Relaxed structures from a DFT study of the aqueous cleavage of the Si-N bond of SiF3-N(SiH3)2 (a cluster model of silicon nitride) by HF with H3PO4; 3 further explicit waters, its parts already together

They can include metastable forms and fragments. Learned potentials proposed many of the starting structures.

The products' complex (4 F, 16 H, 1 N, 7 O, 1 P and 3 Si atoms, singlet), relaxed in B3LYP-D4 in a continuum of water:
32
pbc="F F F"
F -2.646 -2.082 -2.361
Si -2.646 -1.274 -0.947
F -3.067 -2.111 0.384
F -1.018 -1.742 -0.705
N 0.636 0.711 -1.279
Si 1.062 -0.407 -2.658
Si 0.964 2.494 -1.454
F -4.239 -0.8 -1.193
O 2.108 -0.127 0.841
P 1.75 0.183 2.254
O 1.039 -1.014 2.968
O 2.995 0.568 3.156
O 0.884 1.464 2.45
O 0.116 -2.887 1.494
O -1.567 1.297 1.757
O -2.126 0.314 -0.833
H -0.161 -0.562 -3.465
H 2.125 0.289 -3.412
H 1.546 -1.668 -2.073
H 2.431 2.642 -1.433
H 0.382 2.897 -2.749
H 0.307 3.153 -0.311
H -1.711 0.955 0.847
H -2.004 2.163 1.775
H 0.687 -1.764 2.358
H 0.827 -3.461 1.168
H 3.73 -0.068 3.124
H -0.095 1.402 2.142
H -2.788 0.986 -1.06
H 1.156 0.371 -0.416
H -0.297 -2.504 0.69
H -0.38 0.581 -1.059

An intermediate (4 F, 16 H, 1 N, 7 O, 1 P and 3 Si atoms, singlet), relaxed in B3LYP-D4 in a continuum of water:
32
pbc="F F F"
F -1.921 -1.144 -1.003
Si -0.215 -1.115 -1.154
F 1.505 -1.197 -1.253
F -0.291 -2.48 -2.04
N -0.239 0.465 -1.85
Si 1.15 1.061 -2.737
Si -1.687 1.447 -1.748
F 2.921 -1.351 2.638
O -1.938 -1.698 2.253
P -0.59 -1.048 1.92
O 0.374 -1.685 2.957
O -0.713 0.477 2.067
O -0.054 -1.392 0.519
O 2.996 -0.025 0.63
O 1.153 1.934 1.307
O -3.921 -1.061 0.866
H 2.257 1.503 -1.855
H 0.702 2.235 -3.525
H 1.665 0.049 -3.689
H -1.305 2.835 -2.109
H -2.752 1.013 -2.685
H -2.234 1.476 -0.373
H 3.003 -0.797 1.778
H -2.796 -1.399 1.723
H 1.358 -1.545 2.835
H -4.253 -0.168 1.054
H 2.532 -0.497 -0.102
H 3.884 0.196 0.306
H 0.076 1.103 1.722
H 0.909 2.462 0.53
H 1.878 1.335 1.009
H -3.453 -0.991 0.01

An intermediate (4 F, 16 H, 1 N, 7 O, 1 P and 3 Si atoms, singlet), relaxed in B3LYP-D4 in a continuum of water:
32
pbc="F F F"
F 1.594 -0.477 1.282
Si -0.047 -0.845 0.977
F -0.252 -1.277 2.593
F -1.676 -1.118 0.661
N -0.487 1.015 1.454
Si -0.33 1.371 3.224
Si -2.038 1.617 0.738
F 0.364 -2.435 0.552
O 2.624 -0.481 -1.155
P 1.233 0 -1.749
O 1.017 -0.629 -3.087
O 0.147 -0.31 -0.715
O 1.311 1.556 -1.949
O -0.736 -2.355 -3.483
O 1.525 2.836 0.333
O -0.858 -3.778 -1.425
H -0.423 2.847 3.337
H -1.463 0.761 3.942
H 0.985 0.925 3.713
H -2.128 1.265 -0.687
H -1.995 3.091 0.883
H -3.156 1.082 1.538
H -0.383 -4.615 -1.547
H 2.605 -0.506 -0.171
H 0.257 1.596 1.016
H 1.422 2.091 -1.102
H -0.009 -1.614 -3.315
H -1.595 -1.913 -3.603
H 1.278 3.774 0.333
H 2.417 2.801 0.717
H -0.402 -3.316 -0.684
H -0.798 -2.959 -2.62

An intermediate (4 F, 16 H, 1 N, 7 O, 1 P and 3 Si atoms, singlet), relaxed in B3LYP-D4 in a continuum of water:
32
pbc="F F F"
F -1.362 -1.63 -0.327
Si 0.229 -1.321 -0.271
F 1.244 -2.427 0.348
F 0.441 -1.945 -1.808
N -0.027 -0.662 1.559
Si 1.524 -0.481 2.491
Si -1.313 -1.528 2.508
F -2.595 1.096 -2.306
O 0.738 2.638 -1.079
P 0.922 1.322 -1.734
O -0.103 0.991 -2.873
O 0.793 0.177 -0.66
O 2.322 1.173 -2.397
O -0.773 2.094 1.151
O 2.755 -1.217 -3.263
O -3.039 1.361 -0.001
H 1.302 0.604 3.467
H 1.763 -1.767 3.177
H 2.607 -0.146 1.55
H -1.172 -2.97 2.238
H -1.046 -1.238 3.935
H -2.624 -0.991 2.103
H 3.565 -1.613 -2.902
H -0.193 2.434 0.427
H -0.368 0.319 1.431
H -3.292 0.511 0.395
H -1.079 1.047 -2.636
H -2.204 1.653 0.473
H 2.547 0.241 -2.759
H 2.021 -1.699 -2.834
H -2.795 1.201 -1.246
H -0.787 2.771 1.844

The reactants' complex (4 F, 16 H, 1 N, 7 O, 1 P and 3 Si atoms, singlet), relaxed in B3LYP-D4 in a continuum of water:
32
pbc="F F F"
F 1.994 2.667 3.1
Si 2.489 1.817 1.835
F 3.995 2.268 1.604
F 2.524 0.333 2.408
N 1.473 2.115 0.532
Si -0.268 2.323 0.791
Si 2.012 2.409 -1.128
F 3.619 0.085 -0.178
O 0.021 -1.139 1.015
P 0.536 -1.755 -0.333
O -0.065 -0.927 -1.521
O 2.024 -1.737 -0.361
O 0.019 -3.227 -0.443
O -2.665 -0.79 -1.388
O -2.376 -3.533 -1.327
O -2.577 -0.806 1.346
H -0.639 1.658 2.058
H -0.603 3.765 0.869
H -0.981 1.721 -0.355
H 1.825 1.23 -1.995
H 3.418 2.86 -1.133
H 1.135 3.495 -1.635
H -2.651 -2.604 -1.506
H -0.973 -1.05 1.147
H -1.072 -0.811 -1.524
H 2.945 -0.651 -0.252
H -3.186 -0.126 -1.867
H -2.818 -0.643 -0.426
H -0.934 -3.368 -0.8
H -2.393 -3.981 -2.188
H -3.047 -1.557 1.743
H -2.78 -0.044 1.913

An intermediate (4 F, 16 H, 1 N, 7 O, 1 P and 3 Si atoms, singlet), relaxed in B3LYP-D4 in a continuum of water:
32
pbc="F F F"
F 1.324 0.157 -2.278
Si 1.853 0.499 -0.68
F 3.401 0.501 -1.182
F 1.291 -0.971 -0.234
N 0.948 1.971 -0.611
Si 1.09 3.017 0.793
Si -0.017 2.465 -1.99
F 2.398 0.694 0.957
O -0.93 -1.123 4.004
P -0.353 -1.091 2.532
O -1.1 -0.192 1.605
O 1.093 -0.581 2.857
O -0.31 -2.577 2.089
O -2.339 -0.53 -0.518
O -0.39 -3.482 -0.269
O -0.787 -1.575 -2.249
H 0.538 2.408 2.024
H 2.492 3.432 1.042
H 0.307 4.244 0.511
H -1.084 1.489 -2.311
H 0.801 2.708 -3.203
H -0.68 3.743 -1.635
H -1.129 -4.105 -0.347
H -1.805 -1.539 4.093
H -1.79 -0.416 0.376
H 1.579 -0.113 2.13
H -1.726 -0.914 -1.253
H -2.629 0.353 -0.808
H -0.358 -2.857 1.091
H -0.501 -2.846 -1.013
H -1.176 -1.771 -3.116
H -0.008 -0.999 -2.408

An intermediate (4 F, 16 H, 1 N, 7 O, 1 P and 3 Si atoms, singlet), relaxed in B3LYP-D4 in a continuum of water:
32
pbc="F F F"
F -1.041 0.978 -2.083
Si -2.317 1.158 -1.089
F -2.814 2.644 -0.67
F -2.963 -0.181 -0.417
N -1.082 1.225 0.404
Si -0.082 2.743 0.476
Si -1.82 0.81 2.019
F -3.38 1.094 -2.348
O 0.237 -2.28 -2.103
P 1.182 -1.396 -1.233
O 2.503 -2.203 -1.111
O 0.565 -0.975 0.06
O 1.597 -0.153 -2.133
O 2.208 -0.33 2.173
O 4.173 -1.35 0.607
O -2.073 -2.866 -1.154
H -0.839 3.717 1.287
H 1.19 2.379 1.129
H 0.132 3.223 -0.902
H -0.934 1.41 3.04
H -3.162 1.42 2.066
H -1.853 -0.657 2.14
H 2.221 0.635 2.268
H -0.674 -2.517 -1.694
H 3.209 -1.845 -0.441
H -0.414 0.429 0.227
H 0.867 0.477 -2.284
H 1.554 -0.505 1.456
H 3.567 -0.902 1.256
H 4.745 -0.65 0.256
H -2.017 -3.474 -0.4
H -2.485 -2.058 -0.799

An intermediate (4 F, 16 H, 1 N, 7 O, 1 P and 3 Si atoms, singlet), relaxed in B3LYP-D4 in a continuum of water:
32
pbc="F F F"
F 0.809 -1.394 -0.653
Si -0.722 -0.675 -0.843
F -1.312 -1.506 0.498
F -1.224 -1.87 -1.899
N 0.043 0.307 -2.383
Si -0.9 1.791 -2.856
Si 0.449 -0.758 -3.803
F -2.141 0.196 -1.015
O 1.987 -2.189 1.593
P 2.067 -0.929 2.534
O 3.478 -1.152 3.202
O 1.048 -1.093 3.701
O 1.918 0.346 1.776
O -1.712 1.954 1.874
O -1.356 -0.57 3.079
O -0.107 0.695 0.209
H -2.156 1.355 -3.489
H -1.094 2.65 -1.678
H -0.056 2.488 -3.854
H 1.356 0.047 -4.652
H -0.804 -1.028 -4.53
H 1.135 -1.976 -3.346
H -1.355 2.797 2.197
H 1.563 -2 0.719
H -0.773 1.205 0.76
H 0.062 -0.844 3.473
H 3.677 -0.574 3.96
H -2.623 2.147 1.597
H -1.427 -1.008 2.206
H -1.485 0.379 2.861
H 0.708 0.55 0.793
H 0.946 0.659 -2.031

An intermediate (4 F, 16 H, 1 N, 7 O, 1 P and 3 Si atoms, singlet), relaxed in B3LYP-D4 in a continuum of water:
32
pbc="F F F"
F -1.42 2.321 -1.705
Si -0.957 0.872 -1.015
F 0.605 0.99 -1.64
F -1.508 -0.024 -2.302
N -0.397 1.893 0.569
Si 1.243 2.671 0.379
Si -0.538 1.031 2.172
F -3.78 -1.459 0.181
O -1.823 -2.772 -0.103
P -0.486 -2.091 -0.151
O 0.374 -2.542 1.07
O 0.244 -2.5 -1.475
O -0.577 -0.549 -0.068
O 2.776 -1.628 0.959
O 2.411 -1.052 -1.725
O -2.68 0.842 -0.245
H 1.414 3.501 1.594
H 1.236 3.527 -0.819
H 2.263 1.611 0.357
H 0.696 0.249 2.36
H -0.592 2.122 3.172
H -1.764 0.226 2.251
H 2.834 -1.399 0.002
H -2.934 -2.072 0.063
H -3.14 -0.031 -0.07
H 1.121 -2.027 -1.645
H 3.451 -2.309 1.104
H 1.343 -2.202 1.075
H 3.017 -1.125 -2.478
H 1.955 -0.19 -1.811
H -3.321 1.439 -0.668
H -1.064 2.678 0.614
